Relaxed structures: amorphous La85Hf15 oxynitride with 9% N

A learned potential made each cell by melting and quenching, and DFT then relaxed it at 0 K.

A cell of the glass, with its volume free (Hf6La33N5O54), relaxed in r2SCAN+rVV10:
98
Lattice="11.7556 0 0 0 11.7556 0 0 0 11.7556" pbc="T T T"
O 9.193 1.307 0.123
La 7.801 3.215 0.188
O 2.406 6.895 0.341
O 4.075 9.954 0.543
O 3.078 4.083 0.592
O 9.417 9.906 0.597
La 4.247 2.148 0.986
O 10.417 4.263 0.98
La 7.136 8.215 1.119
O 9.058 6.928 1.154
O 4.922 7.25 1.211
O 6.594 1.638 1.421
Hf 3.151 8.483 1.388
O 1.372 9.597 1.417
La 1.085 5.242 1.604
La 11.046 1.992 1.743
O 6.815 10.371 1.771
O 2.927 0.424 1.908
La 10.944 8.629 1.907
N 7.127 4.503 2.225
O 0.919 3.27 2.845
La 8.514 11.547 2.842
La 9.279 5.532 2.899
O 9.014 2.279 3.043
La 5.068 5.692 3.021
O 11.607 6.59 2.954
La 4.983 10.994 2.999
Hf 6.942 2.729 3.228
O 2.624 5.701 3.293
O 11.084 11.728 3.315
O 3.34 8.932 3.367
O 4.872 3.127 3.552
O 6.891 7.261 3.574
O 9.234 9.404 3.635
La 1.709 11.085 3.591
O 6.522 0.749 3.907
O 0.295 9.162 4.233
La 2.406 3.696 4.614
La 1.665 7.308 4.692
O 9.152 6.677 4.947
Hf 7.83 8.446 4.907
O 6.448 9.907 4.95
Hf 10.605 10.353 5.039
N 3.587 11.729 5.107
O 9.131 0.039 5.209
O 7.538 3.111 5.212
La 9.976 2.146 5.284
O 4.734 5.592 5.342
La 5.313 1.765 5.713
O 0.545 2.658 5.773
La 7.034 5.394 5.783
O 0.326 11.219 6.133
O 1.592 5.391 6.181
La 4.463 9.762 6.288
O 9.529 9.292 6.364
O 2.731 8.156 6.707
N 7.301 7.557 6.795
O 3.513 2.765 6.863
La 1.957 1.055 7.02
O 9.423 4.476 6.962
La 9.711 7.047 7.195
La 7.929 11.358 7.315
O 9.486 1.698 7.514
La 0.049 4.194 7.49
La 3.885 5.898 7.452
N 6.655 1.541 7.722
O 6.401 4.4 7.772
Hf 8.029 3.154 7.925
La 1.177 9.742 7.948
O 3.258 11.019 8.045
O 6.113 9.837 8.074
O 11.526 7.987 8.46
O 0.664 2.307 8.643
Hf 6.786 8.008 8.774
La 4.927 2.193 9.191
N 5.004 7.198 9.231
O 2.937 4.977 9.449
O 8.689 7.26 9.38
O 8.864 11.18 9.431
O 11.743 10.923 9.707
La 10.449 1.182 9.753
O 8.756 3.441 9.757
O 0.006 5.036 9.786
La 4.524 9.972 9.908
La 1.39 7.069 10.014
O 2.247 9.257 10.048
La 10.016 9.263 10.203
O 5.531 0.337 10.443
La 1.597 3.261 10.56
O 6.936 9.114 10.647
O 3.059 1.503 10.69
La 9.868 5.708 10.909
O 5.635 3.517 11.003
La 4.509 5.654 11.093
O 11.307 7.495 11.391
La 7.445 11.44 11.38
La 1.774 11.3 11.466
O 0.353 1.471 11.554

A cell of the glass, with its volume free (Hf6La34N6O54), relaxed in r2SCAN+rVV10:
100
Lattice="12.013 0 0 0 12.013 0 0 0 12.013" pbc="T T T"
O 0.974 3.985 0.216
O 1.724 9.587 0.428
La 5.402 2.395 0.571
O 0.9 6.831 0.575
O 11.37 0.595 0.712
La 6.95 11.141 0.8
Hf 8.28 4.069 0.878
La 2.768 5.488 0.92
O 10.153 3.508 1.046
O 2.428 1.226 1.151
La 7.898 7.612 1.296
La 4.145 8.816 1.463
N 8.312 0.922 1.672
O 10.368 7.569 1.946
La 0.458 2.618 2.032
O 6.831 4.086 2.219
La 0.735 8.42 2.317
O 8.322 9.657 2.423
O 5.283 10.627 2.539
O 2.822 7.189 2.625
La 10.239 11.647 2.692
O 5.137 1.757 2.781
O 2.349 4.163 2.799
N 5.914 7.911 2.775
La 3.358 0.113 2.946
O 2.503 9.955 3.226
O 8.355 6.505 3.485
O 0.397 0.609 3.632
O 11.08 9.659 3.646
La 7.42 1.756 3.813
Hf 9.727 8.084 3.828
Hf 6.712 9.605 3.791
O 11.549 3.805 3.923
La 6.193 5.867 4.021
La 3.916 3.271 4.293
O 9.647 0.648 4.619
La 1.103 5.346 4.595
O 6.969 11.591 4.564
La 3.41 8.188 4.808
O 10.703 6.845 5.003
O 1.157 7.994 5.046
O 3.671 1.085 5.118
O 8.316 9.021 5.07
O 6.126 3.525 5.185
La 0.829 10.656 5.173
O 5.516 9.195 5.391
La 11.52 2.081 5.469
O 1.897 3.258 5.485
O 3.709 5.86 5.555
La 9.102 5.222 5.786
O 6.943 6.23 6.117
La 5.1 11.449 6.054
O 9.458 3.013 6.198
O 2.998 10.155 6.191
La 9.057 11.102 6.305
O 11.033 9.905 6.652
N 0.89 0.263 6.9
O 0.899 5.529 6.962
La 11.692 7.781 6.999
La 2.615 1.885 7.206
La 6.754 8.37 7.276
O 7.04 10.821 7.428
La 5.981 4.058 7.509
O 10.369 5.879 7.655
La 2.913 5.997 7.866
O 4.203 0.247 8.042
O 8.033 4.607 8.091
O 6.812 1.995 8.239
N 11.996 2.665 8.283
O 1.81 8.086 8.314
La 9.103 2.564 8.415
O 3.601 3.827 8.402
O 8.792 8.439 8.381
La 2.723 10.361 8.417
Hf 11.798 4.659 8.535
N 9.967 0.242 8.588
Hf 0 0.555 8.639
N 4.881 9.501 9.057
O 6.189 6.754 9.151
La 6.176 11.958 9.294
La 8.77 6.289 9.45
La 9.926 10.004 9.637
O 1.255 5.355 9.719
O 1.756 0.932 9.808
O 0.296 10.602 9.791
O 10.351 4.463 9.979
Hf 5.244 8.037 10.33
La 2.24 3.18 10.404
O 10.89 7.606 10.374
La 1.15 8.091 10.618
O 8.473 11.223 11.054
O 3.605 7.438 11.314
O 5.473 0.366 11.529
O 7.62 2.933 11.474
La 9.455 1.312 11.652
O 3.97 3.883 11.705
La 1.307 11.742 11.792
O 6.274 8.768 11.887
La 11.133 5.546 11.976
O 8.541 5.797 11.967

A cell of the glass, with its volume free (Hf6La33N5O54), relaxed in r2SCAN+rVV10:
98
Lattice="11.7963 0 0 0 11.7963 0 0 0 11.7963" pbc="T T T"
O 9.263 8.049 0.154
O 11.172 3.604 0.305
La 7.215 3.674 0.434
La 10.335 1.349 0.472
La 1.474 8.178 0.467
O 3.062 3.201 0.598
O 5.456 0.941 0.693
N 11.535 10.753 0.74
La 3.76 5.546 0.805
O 1.352 5.683 0.779
La 10.533 5.96 0.895
N 8.398 11.424 0.984
N 2.956 9.89 1.226
O 8.237 5.53 1.35
O 5.658 7.941 1.653
La 9.864 9.601 1.799
O 5.579 4.628 1.858
La 1.159 3.334 1.987
O 11.574 7.859 2.027
Hf 6.922 0.241 2.139
O 7.185 2.258 2.345
O 3.132 7.266 2.289
O 11.604 1.428 2.443
La 4.556 2.577 2.515
La 1.319 11.241 2.485
Hf 4.017 9.033 2.791
O 5.462 10.683 2.901
O 2.721 1.305 3.029
O 11.524 4.885 3.015
O 2.903 4.318 3.33
La 6.236 6.366 3.426
La 1.304 6.532 3.519
O 7.712 0.077 4.036
La 9.565 5.371 4.171
N 2.594 9.499 4.201
O 8.251 7.714 4.28
O 9.718 3.157 4.579
O 5.173 8.289 4.628
La 7.645 2.396 4.73
O 7.38 4.726 4.658
La 11.604 1.951 4.801
O 5.077 2.144 4.833
La 3.558 0.134 4.921
La 6.864 9.923 4.939
O 1.123 0.006 5.008
O 11.261 7.038 5.019
O 10.268 9.865 5.162
O 4.969 5.753 5.362
La 3.434 3.926 5.629
O 2.287 6.263 5.688
Hf 9.6 8.044 5.859
La 0.84 9.614 5.858
Hf 3.903 7.395 5.998
O 1.127 3.493 6.073
O 5.347 10.977 6.492
O 9.261 6.083 6.581
O 10.715 1.42 6.941
La 6.903 5.348 6.941
O 8.106 9.089 6.93
O 3.315 1.334 7.046
La 0.222 5.674 6.993
O 7.617 3.176 7.156
O 2.743 8.77 7.183
La 9.889 11.051 7.322
O 10.949 8.345 7.439
La 5.905 1.495 7.466
O 4.957 3.934 7.662
N 4.677 6.894 7.9
O 0.951 11.186 7.865
La 1.084 1.905 7.989
O 8.117 0.548 8.108
La 3.354 11.029 8.191
O 11.422 3.955 8.468
O 2.009 5.954 8.527
La 6.261 8.721 8.515
La 9.463 2.628 8.608
Hf 2.802 7.809 9.021
Hf 4.068 5.069 9.065
O 2.722 3.498 9.349
O 7.583 7.072 9.394
O 5.442 0.432 9.451
La 9.866 7.935 9.476
O 9.78 10.345 9.546
O 4.119 9.305 9.581
O 11.314 1.351 9.959
O 1.277 8.691 9.978
La 0.373 10.947 10.234
O 2.69 0.161 10.265
La 0.803 4.549 10.417
La 7.795 11.596 10.382
O 11.114 6.317 10.476
O 5.241 4.366 10.603
O 3.506 6.621 10.559
La 4.05 2.06 10.661
O 6.63 9.526 10.693
O 8.422 2.202 10.788
La 4.573 10.559 11.562
La 7.101 7.444 11.752

A cell of the glass, with its volume free (Hf6La33N5O54), relaxed in r2SCAN+rVV10:
98
Lattice="11.8209 0 0 0 11.8209 0 0 0 11.8209" pbc="T T T"
O 2.366 3.629 0.123
O 7.253 4.534 0.059
O 11.217 4.003 0.246
La 3.45 1.278 0.288
O 2.158 7.071 0.272
O 10.646 0.379 0.499
O 9.622 9.132 0.604
La 9.328 5.531 0.816
La 5.511 5.942 1.067
La 0.798 11.218 1.128
O 8.556 1.969 1.198
La 8.509 11.288 1.197
O 3.249 10.707 1.343
La 1.213 5.111 1.594
O 11.208 6.637 1.65
O 1.217 1.635 1.752
La 6.415 2.473 1.875
O 4.868 8.234 2.032
La 10.675 2.239 2.236
O 7.643 6.689 2.214
O 0.419 9.217 2.178
O 4.146 1.711 2.47
La 2.511 8.323 2.532
O 6.633 0.232 2.6
O 9.279 4.219 2.926
La 10.231 8.385 3.015
O 6.072 4.47 3.13
O 8.387 9.814 3.218
O 2.764 6.082 3.322
La 4.514 11.315 3.29
O 0.48 3.9 3.495
La 6.56 8.474 3.659
O 9.832 0.719 3.766
La 2.246 2.223 3.786
Hf 7.822 5.323 3.753
O 2.965 9.713 4.299
O 9.323 6.659 4.431
O 1.016 0.429 4.486
La 7.796 0.01 4.61
O 6.495 6.565 4.988
La 10.768 4.745 5.093
O 3.538 0.547 5.161
O 6.043 10.266 5.245
Hf 2.389 5.859 5.253
O 6.374 1.97 5.65
O 8.158 4.398 5.585
O 0.608 6.557 5.573
Hf 2.081 10.886 5.644
O 2.74 3.934 5.68
La 5.336 4.298 5.713
La 10.971 0.411 5.884
O 0.33 9.88 5.925
O 11.112 2.796 6.428
O 3.705 6.703 6.401
O 9.042 8.865 6.353
La 8.15 6.685 6.659
N 8.742 0.151 6.879
La 5.158 0.396 6.957
O 10.295 6.051 7.189
La 11.381 8.171 7.217
O 3.39 10.365 7.158
La 8.045 2.679 7.257
O 1.015 0.248 7.472
La 1.545 2.573 7.477
La 4.836 8.526 7.464
Hf 8.273 10.183 7.643
N 5.941 4.392 7.844
O 3.596 1.673 8.14
O 7.055 7.85 8.39
O 6.416 10.565 8.504
O 6.512 1.566 8.775
O 9.692 9.736 8.961
O 8.588 4.178 9.085
La 10.789 5.073 9.156
La 2.329 11.005 9.218
N 1.313 4.104 9.274
O 0.406 7.102 9.258
O 3.715 8.367 9.432
La 4.78 3.101 9.501
La 6.829 5.723 9.676
O 10.788 2.338 9.868
La 2.618 6.222 9.913
La 10.786 11.745 9.952
Hf 6.302 0.096 10.276
O 4.307 11.349 10.432
O 8.385 0.162 10.536
O 1.569 1.128 10.535
O 4.67 5.273 10.633
O 9.48 6.665 10.574
La 8.158 8.702 10.656
N 0.623 10.213 10.721
La 8.525 2.523 10.808
Hf 0.766 2.934 10.846
O 6.3 7.47 11.363
La 11.681 8.142 11.384
N 5.768 1.742 11.455
La 4.584 9.214 11.563
O 6.632 10.333 11.647

A cell of the glass, with its volume free (Hf6La34N6O54), relaxed in r2SCAN+rVV10:
100
Lattice="11.9052 0 0 0 11.9052 0 0 0 11.9052" pbc="T T T"
N 7.63 2.464 0.124
O 10.214 4.198 0.143
La 8.321 9.071 0.052
O 0.737 5.893 0.258
O 7.255 5.388 0.424
O 9.958 7.176 0.493
La 0.318 11.671 0.456
O 3.332 7.599 0.868
O 0.942 9.419 0.871
N 4.496 1.657 0.956
La 6.003 11.7 1.24
La 5.831 3.527 1.322
O 5.923 9.108 1.365
La 9.367 1.643 1.538
La 0.547 3.842 1.471
La 3.1 9.734 1.998
La 11.73 7.641 2.067
O 1.7 0.202 2.294
La 8.705 5.806 2.332
O 10.707 11.334 2.253
O 8.271 8.2 2.517
N 7.82 0.22 2.682
O 2.541 4.027 2.676
O 11.34 2.339 2.846
O 11.028 5.407 2.779
La 3.413 1.704 2.989
O 5.977 6.258 2.994
O 8.545 3.428 3.093
La 3.415 6.169 3.118
Hf 6.278 8.287 3.127
O 4.473 11.469 3.131
O 1.782 7.725 3.204
La 9.114 10.267 3.591
O 5.51 3.013 3.684
O 4.347 8.543 3.759
La 0.153 0.35 4.065
O 10.872 8.539 4.202
La 7.269 1.573 4.499
La 10.477 3.824 4.482
O 6.842 9.556 4.592
O 8.803 5.869 4.864
O 1.69 10.75 5.032
La 4.537 10.478 5.201
La 6.018 4.757 5.296
La 1.351 8.511 5.321
O 9.606 11.834 5.326
O 3.979 5.687 5.426
Hf 10.057 7.225 5.599
O 11.606 2.131 5.711
O 0.014 6.375 5.668
O 8.843 2.69 6.01
N 6.077 0.213 6.224
O 3.096 1.063 6.358
O 9.193 8.701 6.665
O 3.284 9.028 6.712
La 2.723 3.682 6.768
La 7.692 10.453 6.759
Hf 10.146 1.21 6.864
N 4.967 3.225 6.917
Hf 4.819 1.183 7.434
O 9.986 6.324 7.46
O 0.445 8.97 7.471
La 1.938 11.196 7.495
O 6.583 5.684 7.633
La 4.375 7.223 7.564
La 8.856 4.357 7.723
O 11.775 0.421 7.878
O 6.247 8.964 7.888
La 0.423 6.49 7.988
O 9.062 11.765 8.105
N 2.709 5.577 8.28
O 9.936 2.464 8.501
O 3.905 11.557 8.649
La 8.099 7.527 8.656
La 10.908 10.145 8.845
O 2.602 2.731 9.078
La 5.447 3.965 9.109
O 5.573 1.608 9.358
O 7.652 3.512 9.463
O 0.007 4.688 9.63
La 11.844 2.129 9.706
La 5.32 9.989 9.831
O 4.045 7.977 9.89
O 9.259 9.106 9.915
La 8.028 1.093 9.973
O 9.156 5.707 9.963
O 11.864 7.577 10.016
O 1.004 10.817 10.105
La 2.317 4.702 10.413
O 6.837 8.063 10.628
La 3.433 1.053 10.829
La 1.953 8.693 10.831
Hf 10.941 6.043 11.003
O 10.34 0.837 11.148
O 7.077 11.069 11.067
Hf 8.387 4.214 11.227
O 4.543 4.697 11.267
O 3.723 10.65 11.649
O 1.287 2.156 11.655
La 5.233 6.943 11.801

A cell of the glass, with its volume free (Hf6La33N5O54), relaxed in r2SCAN+rVV10:
98
Lattice="11.8603 0 0 0 11.8603 0 0 0 11.8603" pbc="T T T"
La 10.263 1.821 0.306
La 6.719 2.124 0.53
O 8.551 5.958 0.491
La 1.759 0.095 0.588
O 4.404 8.133 0.61
La 4.411 5.636 0.801
O 4.656 3.15 0.911
O 0.034 5.889 0.871
O 1.865 9.66 0.967
Hf 1.381 4.354 1.309
O 7.281 11.74 1.311
O 11.266 11.783 1.36
La 7.18 7.633 1.647
O 4.229 11.41 1.551
O 11.4 3.343 1.655
La 0.188 8.115 1.655
O 1.853 2.229 1.769
O 8.665 2.64 1.902
O 9.624 8.51 2.097
La 9.791 4.848 2.193
O 5.946 5.841 2.425
O 6.014 9.489 2.593
La 9.35 10.923 2.578
N 2.728 5.028 2.687
La 3.586 9.302 2.655
La 3.774 2.631 2.981
Hf 5.955 11.635 2.986
O 6.023 1.782 3.051
O 10.976 6.538 3.449
O 1.486 8.439 3.488
La 0.046 1.998 3.754
O 10.073 0.649 4.238
La 8.116 2.274 4.217
N 7.639 7.538 4.19
Hf 9.657 7.816 4.221
N 7.476 11.038 4.235
O 9.898 3.72 4.337
O 4.449 11.301 4.312
La 5.109 5.82 4.545
La 1.251 6.157 4.536
O 1.706 0.436 4.558
O 10.308 9.644 4.562
O 4.656 8.306 4.73
Hf 6.534 9.169 4.733
O 0.791 3.734 5.114
La 0.736 10.191 5.332
O 3.919 2.453 5.433
O 6.667 4.237 5.352
Hf 3.416 0.396 5.768
O 3.096 5.836 5.821
O 9.904 6.843 6.043
O 1.169 8.057 6.2
La 9.006 11.137 6.192
O 8.059 1.468 6.497
La 10.612 4.157 6.525
O 7.379 9.284 6.574
O 2.856 10.448 6.592
La 7.691 6.142 6.723
La 3.395 8.14 6.807
La 5.957 2.624 6.916
La 2.413 3.82 6.861
O 5.479 6.687 6.861
O 4.946 0.542 7.151
O 11.303 10.238 7.262
O 0.428 5.476 7.368
O 2.196 1.193 7.496
O 11.206 2.235 7.67
La 11.306 7.587 7.688
O 8.366 4.11 7.876
O 4.46 3.859 8.296
La 9.1 1.658 8.703
O 8.814 11.212 8.659
Hf 0.883 1.672 8.914
La 7.399 9.24 8.945
La 4.953 6.075 9.035
O 7.262 6.796 8.974
O 2.72 7.027 9.027
La 3.778 11.593 8.965
O 1.539 3.489 9.119
O 9.664 8.616 9.111
La 11.169 10.444 9.494
O 4.798 9.542 9.621
O 10.378 5.828 9.755
O 1.719 10.557 9.864
La 0.856 5.609 9.975
O 11.213 0.907 10.099
La 8.134 4.811 10.181
O 2.256 1.228 10.448
La 3.781 2.979 10.534
O 5.266 0.685 10.669
La 2.622 8.675 10.75
N 8.507 2.541 10.777
O 5.741 4.782 10.763
O 0.205 8.165 10.765
La 9.77 7.571 11.138
O 7.619 8.944 11.412
N 2.446 4.748 11.513
La 5.749 10.432 11.781
